Relaxed structures from a DFT study of BuNH2 adsorbed on amorphous SiO2 with 2.1 OSiMe3 and 2.1 OH per nm²

They can include metastable forms and reference structures, such as a clean host or a free molecule. Learned potentials proposed many of the starting structures, and made any amorphous part.

A slab (C13H47NO60Si32), relaxed in r2SCAN+rVV10 with the first 34 atoms held:
153
Lattice="12.0481 0 0 -0.1842 12.0409 0 0 0 35" pbc="T T F"
H 6.495 8.504 5
H 1.397 2.37 5.221
H 5.891 4.253 5.189
H 11.44 11.547 5.236
O 0.269 11.591 5.618
O 0.771 2.226 5.933
O 8.161 3.645 6.092
H 10.633 4.226 6.212
Si 6.606 3.958 6.436
Si 6.571 8.685 6.449
Si 0.771 0.764 6.654
O 7.192 10.182 6.744
H 2.94 4.14 6.884
Si 9.444 3.98 7.027
O 5.941 2.668 7.147
O 7.549 7.546 7.092
O 5.076 8.57 7.086
O 2.237 0.405 7.21
O 6.488 5.182 7.481
O 9.145 0.083 7.704
O 11.695 0.874 7.784
O 9.067 5.368 7.81
O 3.884 10.753 7.875
O 9.703 2.679 7.951
Si 7.654 6.183 7.968
Si 7.948 10.878 8
Si 3.326 0.06 8.346
Si 10.2 1.178 8.301
Si 4.285 9.267 8.312
O 8.806 9.659 8.647
O 2.967 8.441 8.835
O 6.863 11.426 9.101
O 5.329 9.28 9.562
O 2.308 11.819 9.685
Si 3.013 4.293 8.332
O 3.022 5.89 8.461
O 4.472 1.161 8.659
Si 5.366 2.513 8.666
O 4.38 3.741 8.99
O 1.8 3.603 9.16
O 7.306 6.466 9.515
Si 2.86 7.02 9.571
O 6.536 2.615 9.795
O 10.343 1.094 9.905
Si 9.177 9.468 10.219
O 1.421 6.795 10.283
O 10.662 10.005 10.476
O 11.731 3.265 10.57
O 4.139 7.03 10.583
Si 1.298 3.314 10.677
O 8.999 7.962 10.748
Si 7.089 11.498 10.702
O 9.04 3.161 10.777
Si 10.451 2.352 10.938
Si 4.983 8.393 10.915
Si 7.599 2.442 11.011
Si 7.673 7.048 10.972
Si 1.992 0.291 11.129
O 7.943 0.862 11.071
O 8.143 10.348 11.106
O 1.968 1.924 11.22
O 0.298 11.834 11.332
O 6.411 7.944 11.527
O 1.698 4.577 11.65
Si 1.172 6.121 11.74
O 5.817 11.329 11.688
Si 11.402 10.616 11.772
O 3.999 9.239 11.884
O 7.989 5.889 12.021
O 11.696 6.163 12.295
O 0.263 9.387 12.307
O 2.719 11.599 12.258
O 10.744 1.808 12.426
O 7.067 2.803 12.497
O 1.931 7.177 12.741
O 10.313 11.233 12.823
Si 3.353 10.276 12.954
Si 1.128 8.485 13.336
H 7.864 10.225 13.262
Si 5.915 11.333 13.338
Si 10.264 0.688 13.483
O 9.213 4.196 13.623
Si 8.5 5.663 13.557
O 8.726 1.04 13.833
Si 11.257 6.519 13.841
O 7.096 10.339 13.834
O 6.186 0.792 13.877
Si 7.358 1.923 13.857
O 9.674 6.785 13.866
O 2.276 9.482 13.889
O 4.536 10.739 13.937
H 4.575 7.268 13.977
H 10.039 4.145 14.118
H 5.742 8.414 14.092
H 5.068 4.656 14.278
H 4.07 3.203 14.434
O 0.033 7.848 14.353
H 6.557 6.505 14.5
N 5.383 7.563 14.518
O 7.307 5.803 14.595
O 11.14 0.745 14.828
O 11.662 5.268 14.775
C 4.601 3.978 14.994
O 7.202 2.771 15.2
H 10.407 9.684 15.273
H 3.858 4.545 15.564
H 8.915 10.543 15.67
H 0.353 2.591 15.853
C 5.013 7.837 15.916
H 1.848 3.514 15.969
H 4.161 8.526 15.984
C 9.938 10.347 16.003
H 1.093 10.924 15.982
Si 5.891 3.235 16.12
H 4.829 0.992 16.225
H 6.499 9.355 16.176
Si 10.899 11.923 16.257
C 0.865 3.37 16.422
Si 11.936 4.945 16.392
H 4.711 6.888 16.373
H 1.79 6.514 16.608
H 7.056 7.737 16.556
H 9.659 4.001 16.689
C 6.203 8.418 16.66
C 0.611 11.555 16.733
H 1.386 0.428 16.827
H 9.871 9.8 16.948
C 5.197 1.716 16.955
H 6.929 5.311 16.955
H 9.227 1.238 17.141
H 9.7 5.712 17.099
C 0.85 6.352 17.142
H 0.289 7.288 17.116
C 10.258 4.774 17.179
H 1.015 3.006 17.442
C 6.495 4.423 17.415
C 10.211 0.941 17.517
H 5.953 1.222 17.57
H 4.364 1.985 17.611
H 10.768 1.85 17.746
H 0.655 11.026 17.688
H 7.256 3.955 18.044
H 5.671 4.728 18.067
C 5.917 8.671 18.132
H 10.326 4.518 18.239
H 1.095 6.133 18.185
H 5.052 9.337 18.226
H 7.399 10.23 18.39
H 10.061 0.393 18.451
H 5.636 7.729 18.616
H 7.979 8.615 18.796
C 7.114 9.28 18.85
H 6.901 9.469 19.904

A slab (C13H47NO60Si32), relaxed in r2SCAN+rVV10 with the first 34 atoms held:
153
Lattice="12.0481 0 0 -0.1842 12.0409 0 0 0 35" pbc="T T F"
H 6.495 8.504 5
H 1.397 2.37 5.221
H 5.891 4.253 5.189
H 11.44 11.547 5.236
O 0.269 11.591 5.618
O 0.771 2.226 5.933
O 8.161 3.645 6.092
H 10.633 4.226 6.212
Si 6.606 3.958 6.436
Si 6.571 8.685 6.449
Si 0.771 0.764 6.654
O 7.192 10.182 6.744
H 2.94 4.14 6.884
Si 9.444 3.98 7.027
O 5.941 2.668 7.147
O 7.549 7.546 7.092
O 5.076 8.57 7.086
O 2.237 0.405 7.21
O 6.488 5.182 7.481
O 9.145 0.083 7.704
O 11.695 0.874 7.784
O 9.067 5.368 7.81
O 3.884 10.753 7.875
O 9.703 2.679 7.951
Si 7.654 6.183 7.968
Si 7.948 10.878 8
Si 3.326 0.06 8.346
Si 10.2 1.178 8.301
Si 4.285 9.267 8.312
O 8.806 9.659 8.647
O 2.967 8.441 8.835
O 6.863 11.426 9.101
O 5.329 9.28 9.562
O 2.308 11.819 9.685
Si 3.013 4.298 8.333
O 3.017 5.894 8.467
O 4.472 1.163 8.66
Si 5.365 2.514 8.666
O 4.381 3.744 8.989
O 1.803 3.608 9.165
O 7.302 6.471 9.511
Si 2.859 7.023 9.578
O 6.535 2.62 9.795
O 10.348 1.096 9.903
Si 9.18 9.468 10.217
O 1.421 6.796 10.295
O 10.666 10.006 10.461
O 11.733 3.27 10.567
O 4.139 7.035 10.586
Si 1.299 3.319 10.681
O 9.001 7.963 10.747
Si 7.094 11.502 10.701
O 9.045 3.164 10.779
Si 10.456 2.354 10.934
Si 4.986 8.393 10.922
O 7.956 0.865 11.05
Si 7.604 2.443 11.005
Si 7.672 7.05 10.967
Si 2.001 0.296 11.13
O 8.147 10.35 11.109
O 1.972 1.929 11.222
O 0.307 11.837 11.326
O 6.418 7.948 11.528
O 1.69 4.578 11.663
O 5.832 11.352 11.705
Si 1.167 6.124 11.753
Si 11.424 10.605 11.751
O 4.006 9.253 11.882
O 8 5.879 12
O 11.694 6.167 12.32
O 0.301 9.378 12.26
O 2.731 11.61 12.261
O 10.759 1.793 12.413
O 7.072 2.781 12.497
O 1.929 7.173 12.757
O 10.344 11.204 12.822
Si 3.363 10.282 12.955
H 7.841 10.215 13.193
Si 1.138 8.494 13.327
Si 5.922 11.344 13.354
Si 10.281 0.664 13.458
Si 8.507 5.692 13.536
O 9.255 4.241 13.565
O 8.736 0.994 13.785
Si 7.388 1.903 13.849
O 7.136 10.376 13.833
O 6.196 0.796 13.929
Si 11.24 6.559 13.855
O 9.657 6.84 13.851
O 2.278 9.496 13.887
O 4.545 10.745 13.945
H 9.884 4.122 14.286
O 0.015 7.901 14.341
O 7.314 5.845 14.578
O 11.143 0.745 14.811
H 4.337 3.317 14.789
H 1.884 3.359 14.899
O 11.608 5.357 14.861
H 5.1 4.903 14.978
H 7.164 6.758 15.043
O 7.354 2.77 15.187
H 7.084 8.897 15.211
H 4.855 8.2 15.409
H 10.141 9.773 15.381
H 0.438 2.578 15.528
C 4.787 4.004 15.511
H 2.49 6.322 15.53
C 1.227 3.292 15.77
N 6.893 8.099 15.814
H 1.003 10.75 15.82
H 8.785 10.8 15.868
C 9.801 10.494 16.13
H 4.013 4.271 16.234
Si 0.513 4.957 16.165
Si 6.239 3.198 16.34
C 5.504 8.159 16.289
Si 10.943 11.964 16.256
C 1.841 6.24 16.406
H 5.156 0.98 16.508
H 1.817 2.889 16.597
H 1.414 7.225 16.607
H 7.532 8.169 16.6
C 0.637 11.42 16.602
H 1.503 0.23 16.655
H 5.428 10.271 16.68
H 5.278 7.218 16.802
H 3.096 9.449 16.873
H 7.519 5.183 17.023
H 9.759 9.977 17.094
H 9.544 1.537 17.235
C 5.682 1.637 17.205
C 5.214 9.335 17.21
H 2.475 5.973 17.257
C 10.502 1.109 17.548
C 7.107 4.318 17.546
H 10.566 4.268 17.461
H 6.528 1.08 17.619
C 11.427 4.915 17.643
H 0.697 10.883 17.552
H 11.202 1.932 17.704
C 3.78 9.353 17.723
H 11.047 5.916 17.863
H 5.003 1.866 18.03
H 7.925 3.796 18.049
H 5.905 9.294 18.063
H 3.555 8.387 18.191
H 6.419 4.672 18.319
H 3.694 11.452 18.254
H 10.351 0.613 18.509
H 11.937 4.549 18.538
C 3.535 10.477 18.719
H 2.517 10.456 19.111
H 4.218 10.4 19.569

A slab (C13H47NO60Si32), relaxed in r2SCAN+rVV10 with the first 34 atoms held:
153
Lattice="12.0481 0 0 -0.1842 12.0409 0 0 0 35" pbc="T T F"
H 6.495 8.504 5
H 1.397 2.37 5.221
H 5.891 4.253 5.189
H 11.44 11.547 5.236
O 0.269 11.591 5.618
O 0.771 2.226 5.933
O 8.161 3.645 6.092
H 10.633 4.226 6.212
Si 6.606 3.958 6.436
Si 6.571 8.685 6.449
Si 0.771 0.764 6.654
O 7.192 10.182 6.744
H 2.94 4.14 6.884
Si 9.444 3.98 7.027
O 5.941 2.668 7.147
O 7.549 7.546 7.092
O 5.076 8.57 7.086
O 2.237 0.405 7.21
O 6.488 5.182 7.481
O 9.145 0.083 7.704
O 11.695 0.874 7.784
O 9.067 5.368 7.81
O 3.884 10.753 7.875
O 9.703 2.679 7.951
Si 7.654 6.183 7.968
Si 7.948 10.878 8
Si 3.326 0.06 8.346
Si 10.2 1.178 8.301
Si 4.285 9.267 8.312
O 8.806 9.659 8.647
O 2.967 8.441 8.835
O 6.863 11.426 9.101
O 5.329 9.28 9.562
O 2.308 11.819 9.685
Si 3.013 4.298 8.332
O 3.022 5.894 8.467
O 4.473 1.162 8.66
Si 5.366 2.515 8.667
O 4.378 3.741 8.989
O 1.799 3.613 9.165
O 7.301 6.47 9.512
Si 2.86 7.023 9.578
O 6.532 2.627 9.801
O 10.348 1.095 9.903
Si 9.177 9.466 10.217
O 1.423 6.798 10.294
O 10.667 9.997 10.457
O 11.73 3.27 10.57
O 4.137 7.038 10.591
Si 1.295 3.32 10.68
O 8.999 7.961 10.748
Si 7.097 11.5 10.703
O 9.046 3.164 10.777
Si 10.455 2.351 10.936
Si 4.987 8.396 10.922
O 7.955 0.867 11.041
Si 7.606 2.444 11.007
Si 7.672 7.048 10.968
Si 1.99 0.299 11.123
O 8.151 10.352 11.11
O 1.969 1.931 11.22
O 0.295 11.842 11.307
O 6.415 7.944 11.531
O 1.685 4.579 11.664
Si 1.162 6.124 11.749
Si 11.43 10.6 11.741
O 5.837 11.351 11.711
O 4.012 9.25 11.895
O 7.99 5.876 12.003
O 0.324 9.38 12.235
O 11.685 6.18 12.301
O 2.709 11.605 12.256
O 10.759 1.786 12.414
O 7.092 2.781 12.507
O 1.927 7.165 12.763
O 10.361 11.19 12.826
Si 3.35 10.288 12.954
Si 1.133 8.493 13.32
H 7.864 10.239 13.352
Si 5.91 11.348 13.362
Si 10.29 0.651 13.458
Si 8.508 5.652 13.534
O 9.28 4.213 13.568
O 8.732 0.946 13.762
Si 11.232 6.56 13.839
O 6.197 0.801 13.926
Si 7.407 1.889 13.851
O 9.647 6.81 13.85
O 2.276 9.487 13.889
O 7.062 10.327 13.88
O 4.519 10.773 13.941
H 9.989 4.139 14.217
O -0.004 7.91 14.322
H 4.685 7.575 14.38
H 6.005 8.538 14.458
O 7.314 5.737 14.579
H 6.625 6.505 14.566
O 11.14 0.743 14.816
O 11.635 5.352 14.826
N 5.599 7.674 14.812
H 4.327 3.112 14.947
H 1.88 3.321 14.976
H 5.05 4.724 15.025
O 7.398 2.732 15.203
H 10.091 9.804 15.415
H 2.515 6.267 15.473
H 0.399 2.588 15.579
C 4.793 3.843 15.614
C 1.196 3.29 15.828
H 8.723 10.832 15.857
H 0.921 10.693 15.988
C 9.735 10.534 16.147
Si 0.511 4.98 16.16
C 5.473 7.741 16.275
H 3.663 8.899 16.345
Si 10.882 11.995 16.282
Si 6.312 3.111 16.399
H 4.049 4.123 16.363
C 1.874 6.239 16.358
H 1.476 7.242 16.528
H 5.127 9.852 16.483
H 5.338 0.843 16.606
H 5.034 6.797 16.613
H 1.448 0.227 16.705
H 1.75 2.894 16.683
H 6.488 7.774 16.684
C 0.556 11.436 16.703
C 4.661 8.913 16.801
H 7.529 5.151 17.02
H 9.664 10.022 17.111
H 9.487 1.626 17.159
H 2.506 5.98 17.212
C 5.857 1.528 17.282
C 10.418 1.182 17.523
H 10.549 4.369 17.463
C 7.165 4.279 17.566
C 11.412 5.02 17.625
H 6.744 1.015 17.665
H 11.131 1.991 17.695
H 0.575 10.978 17.695
H 11.033 6.032 17.79
H 5.198 1.726 18.131
H 8.014 3.793 18.055
C 4.532 8.892 18.319
H 6.484 4.619 18.351
H 2.719 10.069 18.43
H 10.212 0.708 18.485
H 11.908 4.696 18.543
H 4.061 7.952 18.628
H 4.194 11.018 18.57
H 5.532 8.893 18.767
C 3.727 10.07 18.849
H 3.641 10.045 19.937

A slab (C13H47NO60Si32), relaxed in r2SCAN+rVV10 with the first 34 atoms held:
153
Lattice="12.0481 0 0 -0.1842 12.0409 0 0 0 35" pbc="T T F"
H 6.495 8.504 5
H 1.397 2.37 5.221
H 5.891 4.253 5.189
H 11.44 11.547 5.236
O 0.269 11.591 5.618
O 0.771 2.226 5.933
O 8.161 3.645 6.092
H 10.633 4.226 6.212
Si 6.606 3.958 6.436
Si 6.571 8.685 6.449
Si 0.771 0.764 6.654
O 7.192 10.182 6.744
H 2.94 4.14 6.884
Si 9.444 3.98 7.027
O 5.941 2.668 7.147
O 7.549 7.546 7.092
O 5.076 8.57 7.086
O 2.237 0.405 7.21
O 6.488 5.182 7.481
O 9.145 0.083 7.704
O 11.695 0.874 7.784
O 9.067 5.368 7.81
O 3.884 10.753 7.875
O 9.703 2.679 7.951
Si 7.654 6.183 7.968
Si 7.948 10.878 8
Si 3.326 0.06 8.346
Si 10.2 1.178 8.301
Si 4.285 9.267 8.312
O 8.806 9.659 8.647
O 2.967 8.441 8.835
O 6.863 11.426 9.101
O 5.329 9.28 9.562
O 2.308 11.819 9.685
Si 3.019 4.295 8.333
O 3.023 5.891 8.466
O 4.476 1.161 8.662
Si 5.371 2.512 8.668
O 4.388 3.741 8.993
O 1.808 3.601 9.161
O 7.315 6.463 9.52
Si 2.854 7.021 9.577
O 6.558 2.619 9.787
O 10.333 1.079 9.904
Si 9.186 9.474 10.217
O 1.415 6.791 10.287
O 10.666 10.025 10.469
O 11.744 3.238 10.566
O 4.137 7.031 10.584
Si 1.313 3.314 10.681
O 9.009 7.967 10.74
Si 7.088 11.488 10.701
Si 10.481 2.313 10.946
O 9.064 3.149 10.861
Si 4.976 8.396 10.915
Si 7.596 2.424 11.021
Si 7.674 7.068 10.973
Si 1.998 0.295 11.132
O 7.951 0.851 11.062
O 8.145 10.344 11.106
O 1.989 1.928 11.221
O 0.298 11.854 11.331
O 6.41 7.961 11.523
O 1.696 4.58 11.649
O 5.818 11.328 11.687
Si 1.161 6.123 11.751
Si 11.407 10.628 11.771
O 3.991 9.244 11.877
O 7.986 5.939 12.053
O 11.689 6.153 12.315
O 0.28 9.404 12.286
O 2.723 11.603 12.26
O 10.757 1.8 12.443
O 7.055 2.782 12.5
O 1.924 7.187 12.738
H 9.35 3.902 12.75
O 10.312 11.238 12.82
Si 3.349 10.275 12.956
H 7.873 10.215 13.249
Si 1.12 8.495 13.335
Si 5.919 11.317 13.338
Si 10.267 0.683 13.509
O 9.188 4.236 13.639
Si 8.491 5.711 13.597
O 8.726 1.055 13.835
O 7.105 10.327 13.822
O 6.186 0.772 13.886
Si 7.343 1.913 13.877
Si 11.274 6.506 13.879
O 9.691 6.792 13.914
O 2.271 9.489 13.889
O 4.541 10.724 13.935
H 4.582 7.22 14.022
H 5.722 8.395 14.09
H 5.085 4.661 14.223
O 0.018 7.881 14.343
H 4.056 3.227 14.356
H 6.555 6.538 14.583
N 5.371 7.565 14.56
O 7.324 5.848 14.66
O 11.785 5.322 14.818
O 11.134 0.715 14.853
C 4.583 3.996 14.928
O 7.162 2.77 15.206
H 10.399 9.654 15.274
H 3.832 4.578 15.468
H 8.908 10.514 15.678
H 0.409 2.578 15.855
C 4.955 7.924 15.928
H 4.094 8.604 15.92
C 9.931 10.313 16.008
H 1.088 10.892 15.996
Si 5.828 3.238 16.096
H 1.844 3.561 16.144
H 6.454 9.44 16.093
H 4.742 1.003 16.157
Si 10.892 11.885 16.28
H 9.591 3.844 16.384
Si 11.834 4.889 16.418
H 4.649 7.005 16.437
C 0.83 3.355 16.496
H 6.958 7.875 16.699
C 6.112 8.572 16.667
H 1.376 0.394 16.849
C 0.605 11.519 16.75
C 5.097 1.72 16.9
H 9.499 5.53 16.879
H 9.861 9.757 16.948
C 10.085 4.612 16.984
H 6.847 5.306 16.974
H 1.584 6.496 16.988
H 9.211 1.181 17.176
H -0.003 7.204 17.285
C 6.4 4.414 17.414
C 0.581 6.284 17.368
C 10.2 0.891 17.544
H 5.83 1.216 17.535
H 4.248 1.995 17.532
H 0.903 2.963 17.513
H 0.651 10.985 17.703
H 10.749 1.806 17.771
H 10.038 4.311 18.034
H 5.56 4.711 18.048
H 4.886 9.695 18.026
H 7.148 3.94 18.055
C 5.744 9.016 18.076
H 7.231 10.586 18.213
H 0.671 6.04 18.43
H 10.061 0.338 18.476
H 5.419 8.148 18.661
C 6.904 9.709 18.778
H 7.762 9.038 18.868
H 6.63 10.039 19.782

A slab (C9H36O60Si32), relaxed in r2SCAN+rVV10 with the first 34 atoms held:
137
Lattice="12.0481 0 0 -0.1842 12.0409 0 0 0 31" pbc="T T F"
H 6.495 8.504 5
H 1.397 2.37 5.221
H 5.891 4.253 5.189
H 11.44 11.547 5.236
O 0.269 11.591 5.618
O 0.771 2.226 5.933
O 8.161 3.645 6.092
H 10.633 4.226 6.212
Si 6.606 3.958 6.436
Si 6.571 8.685 6.449
Si 0.771 0.764 6.654
O 7.192 10.182 6.744
H 2.94 4.14 6.884
Si 9.444 3.98 7.027
O 5.941 2.668 7.147
O 7.549 7.546 7.092
O 5.076 8.57 7.086
O 2.237 0.405 7.21
O 6.488 5.182 7.481
O 9.145 0.083 7.704
O 11.695 0.874 7.784
O 9.067 5.368 7.81
O 3.884 10.753 7.875
O 9.703 2.679 7.951
Si 7.654 6.183 7.968
Si 7.948 10.878 8
Si 3.326 0.06 8.346
Si 10.2 1.178 8.301
Si 4.285 9.267 8.312
O 8.806 9.659 8.647
O 2.967 8.441 8.835
O 6.863 11.426 9.101
O 5.329 9.28 9.562
O 2.308 11.819 9.685
Si 3.015 4.294 8.331
O 3.026 5.891 8.456
O 4.472 1.161 8.658
Si 5.365 2.512 8.665
O 4.382 3.741 8.991
O 1.801 3.604 9.158
O 7.301 6.467 9.514
Si 2.861 7.019 9.568
O 6.539 2.614 9.79
O 10.342 1.098 9.907
Si 9.188 9.475 10.216
O 1.417 6.785 10.273
O 10.669 10.017 10.48
O 11.732 3.27 10.565
O 4.14 7.029 10.578
Si 1.3 3.316 10.675
O 9.003 7.966 10.739
Si 7.091 11.492 10.704
O 9.037 3.165 10.786
Si 10.451 2.358 10.936
Si 4.975 8.396 10.918
Si 7.595 2.44 11.011
Si 7.667 7.069 10.958
Si 2.002 0.291 11.135
O 7.938 0.86 11.077
O 8.156 10.351 11.104
O 1.969 1.925 11.217
O 0.31 11.831 11.354
O 6.408 7.95 11.53
O 1.703 4.578 11.648
Si 1.179 6.122 11.737
O 5.832 11.298 11.697
Si 11.393 10.628 11.788
O 3.981 9.244 11.869
O 7.987 5.913 12.019
O 11.707 6.144 12.315
O 0.222 9.385 12.344
O 2.74 11.611 12.261
O 10.739 1.832 12.429
O 7.054 2.805 12.491
O 1.93 7.195 12.719
O 10.296 11.261 12.824
Si 3.365 10.279 12.955
Si 1.134 8.491 13.34
H 7.911 10.251 13.277
Si 5.939 11.299 13.35
Si 10.259 0.716 13.493
Si 8.502 5.76 13.548
O 9.102 4.268 13.74
O 9.693 6.848 13.839
O 6.191 0.771 13.865
O 8.729 1.091 13.861
Si 7.331 1.926 13.857
Si 11.273 6.525 13.853
O 2.27 9.501 13.881
O 7.145 10.346 13.855
O 4.556 10.712 13.938
H 4.052 3.345 14.242
H 9.928 4.208 14.235
H 5.106 4.762 14.168
O 0.072 7.827 14.378
H 6.808 6.862 14.489
O 7.282 6.031 14.579
O 11.152 0.771 14.825
C 4.579 4.089 14.846
O 11.588 5.266 14.807
O 7.117 2.793 15.182
H 10.502 9.69 15.234
H 3.827 4.677 15.38
H 9.015 10.524 15.702
H 0.442 2.605 15.816
H 1.204 10.965 15.835
H 1.879 3.616 15.946
Si 5.768 3.279 16.033
C 10.053 10.334 15.992
H 4.606 1.086 16.052
Si 11.004 11.916 16.235
C 0.91 3.399 16.401
Si 11.887 4.913 16.415
C 0.743 11.574 16.616
H 1.505 0.456 16.702
H 9.665 3.822 16.685
H 1.647 6.578 16.707
C 4.965 1.785 16.809
H 6.849 5.307 16.936
H 10.03 9.77 16.929
H 9.607 5.527 17.127
C 10.218 4.621 17.187
C 0.704 6.353 17.211
H 0.093 7.258 17.187
H 9.361 1.173 17.264
H 4.109 2.088 17.419
H 1.091 3.021 17.41
C 6.362 4.431 17.364
H 5.66 1.249 17.46
C 10.373 0.89 17.566
H 0.842 11.029 17.559
H 10.926 1.805 17.78
H 7.079 3.926 18.016
H 5.528 4.767 17.986
H 10.301 4.35 18.242
H 0.931 6.128 18.257
H 10.295 0.319 18.495
